Relaxed structures: Fm-3m NaCl(100) on R-3m RbNdS2(10-14)

5 cells of NaCl(100) on 2 of RbNdS2(10-14), with [031] along [1-210]; the film is strained by +3.0% and −4.4% in the plane and +0.6% along its normal. The learned potential PET-MAD placed the film on the substrate, for up to three pairs of terminations. DFT then relaxed up to 6 Å on each side of the interface, with the rest of the substrate held and the rest of the film rigid, and the same atoms of each slab alone.

The interface (35 Cl, 35 Na, 12 Nd, 12 Rb and 24 S atoms), relaxed in r2SCAN+rVV10:
118
Lattice="8.3916 0 0 0 9.0447 0 0 0 50.4" pbc="T T F"
S 0.003 1.717 7.356
S 4.198 1.717 7.356
Rb 2.103 8.158 7.367
Rb 6.299 8.158 7.367
Nd 2.098 3.547 7.667
Nd 6.293 3.547 7.667
S 0.001 5.561 7.717
S 4.197 5.561 7.717
S 2.098 3.72 10.471
S 6.294 3.72 10.471
Rb 0.002 1.155 10.62
Rb 4.197 1.155 10.62
Nd 4.195 5.734 10.599
Nd 8.391 5.734 10.599
S 2.097 7.674 10.796
S 6.293 7.674 10.796
S 0 5.791 13.538
S 4.196 5.791 13.538
Rb 2.098 3.205 13.744
Rb 6.294 3.205 13.744
Nd 2.098 7.728 13.744
Nd 6.294 7.728 13.744
S 0 0.62 13.95
S 4.196 0.62 13.95
S 2.098 7.737 16.607
S 6.294 7.737 16.607
Nd 0 0.629 16.813
Nd 4.196 0.629 16.813
Rb 0 5.152 16.813
Rb 4.196 5.152 16.813
S 2.098 2.567 17.018
S 6.294 2.567 17.018
S 0.005 0.665 19.707
S 4.196 0.659 19.704
Nd 2.102 2.574 19.9
Nd 6.298 2.582 19.894
Rb 2.083 7.151 19.86
Rb 6.312 7.154 19.915
S 0.012 4.53 20.038
S 4.191 4.566 20.033
S 6.278 2.712 22.709
S 2.15 2.715 22.793
Nd 0.003 4.616 22.818
Nd 4.179 4.721 22.773
Rb 8.376 0.084 23.103
Rb 4.177 0.17 23.105
S 2.029 6.538 23.063
S 6.3 6.442 23.194
Cl 0.306 4.118 25.876
Na 1.32 6.8 25.868
Na 2.821 3.062 26.048
Na 6.324 5.278 26.042
Cl 2.059 0.423 26.074
Cl 5.323 2.151 26.211
Cl 3.767 5.711 26.159
Na 7.889 1.495 26.343
Cl 7.209 7.898 26.313
Na 4.602 8.488 26.414
Na 2.053 0.444 28.94
Na 5.394 2.304 28.947
Cl 2.854 3.155 28.935
Cl 6.282 5.013 28.93
Cl 1.258 6.79 28.929
Cl 7.95 1.446 29.031
Na 0.391 4.148 28.967
Na 3.743 5.829 28.96
Na 7.143 7.731 29.013
Cl 4.578 8.577 29.06
Cl 2.068 0.475 31.771
Na 7.942 1.38 31.771
Cl 5.425 2.284 31.771
Na 2.907 3.189 31.771
Cl 0.39 4.093 31.771
Na 6.264 4.998 31.771
Cl 3.746 5.902 31.771
Na 1.229 6.807 31.771
Cl 7.103 7.711 31.771
Na 4.585 8.616 31.771
Na 2.068 0.475 34.562
Cl 7.942 1.38 34.562
Na 5.425 2.284 34.562
Cl 2.907 3.189 34.562
Na 0.39 4.093 34.562
Cl 6.264 4.998 34.562
Na 3.746 5.902 34.562
Cl 1.229 6.807 34.562
Na 7.103 7.711 34.562
Cl 4.585 8.616 34.562
Cl 2.068 0.475 37.354
Na 7.942 1.38 37.354
Cl 5.425 2.284 37.354
Na 2.907 3.189 37.354
Cl 0.39 4.093 37.354
Na 6.264 4.998 37.354
Cl 3.746 5.902 37.354
Na 1.229 6.807 37.354
Cl 7.103 7.711 37.354
Na 4.585 8.616 37.354
Cl 7.946 1.377 40.13
Cl 2.911 3.186 40.13
Cl 6.268 4.995 40.13
Cl 1.233 6.803 40.13
Cl 4.59 8.612 40.13
Na 2.079 0.482 40.162
Na 5.436 2.291 40.162
Na 0.401 4.1 40.162
Na 3.758 5.909 40.162
Na 7.114 7.717 40.162
Na 7.947 1.38 42.877
Na 2.912 3.189 42.877
Na 6.268 4.998 42.877
Na 1.234 6.806 42.877
Na 4.59 8.615 42.877
Cl 2.072 0.473 42.987
Cl 5.428 2.281 42.987
Cl 0.393 4.09 42.987
Cl 3.75 5.899 42.987
Cl 7.107 7.708 42.987

The strained slab of Fm-3m NaCl(100) alone (35 Cl and 35 Na atoms), relaxed in r2SCAN+rVV10:
70
Lattice="8.3916 0 0 0 9.0447 0 0 0 30.24" pbc="T T F"
Cl 2.067 0.48 6.698
Cl 5.423 2.287 6.704
Cl 0.389 4.097 6.7
Cl 3.746 5.906 6.7
Cl 7.103 7.714 6.699
Na 7.943 1.383 6.814
Na 2.908 3.192 6.813
Na 6.263 4.997 6.814
Na 1.227 6.813 6.814
Na 4.586 8.62 6.813
Na 2.065 0.476 9.513
Cl 7.94 1.384 9.548
Na 5.419 2.283 9.516
Na 0.389 4.094 9.512
Na 3.743 5.897 9.509
Na 7.101 7.711 9.508
Cl 4.581 8.615 9.55
Cl 2.905 3.192 9.551
Cl 6.26 5.001 9.551
Cl 1.224 6.81 9.55
Cl 2.067 0.485 12.326
Na 7.942 1.39 12.326
Cl 5.424 2.294 12.326
Na 2.906 3.199 12.326
Cl 0.389 4.103 12.326
Na 6.263 5.008 12.326
Cl 3.746 5.912 12.326
Na 1.228 6.817 12.326
Cl 7.102 7.721 12.326
Na 4.585 8.626 12.326
Na 2.067 0.485 15.117
Cl 7.942 1.39 15.117
Na 5.424 2.294 15.117
Cl 2.906 3.199 15.117
Na 0.389 4.103 15.117
Cl 6.263 5.008 15.117
Na 3.746 5.912 15.117
Cl 1.228 6.817 15.117
Na 7.102 7.721 15.117
Cl 4.585 8.626 15.117
Cl 2.067 0.485 17.908
Na 7.942 1.39 17.908
Cl 5.424 2.294 17.908
Na 2.906 3.199 17.908
Cl 0.389 4.103 17.908
Na 6.263 5.008 17.908
Cl 3.746 5.912 17.908
Na 1.228 6.817 17.908
Cl 7.102 7.721 17.908
Na 4.585 8.626 17.908
Na 2.079 0.492 20.716
Cl 7.946 1.387 20.685
Na 5.436 2.301 20.716
Cl 2.911 3.196 20.685
Na 0.401 4.11 20.716
Cl 6.267 5.005 20.685
Na 3.757 5.918 20.716
Cl 1.232 6.813 20.685
Na 7.114 7.727 20.716
Cl 4.589 8.622 20.685
Na 7.946 1.39 23.432
Na 2.911 3.199 23.432
Na 6.268 5.008 23.432
Na 1.233 6.816 23.432
Na 4.59 8.625 23.432
Cl 2.071 0.483 23.542
Cl 5.428 2.292 23.542
Cl 0.393 4.1 23.542
Cl 3.749 5.909 23.542
Cl 7.106 7.718 23.542
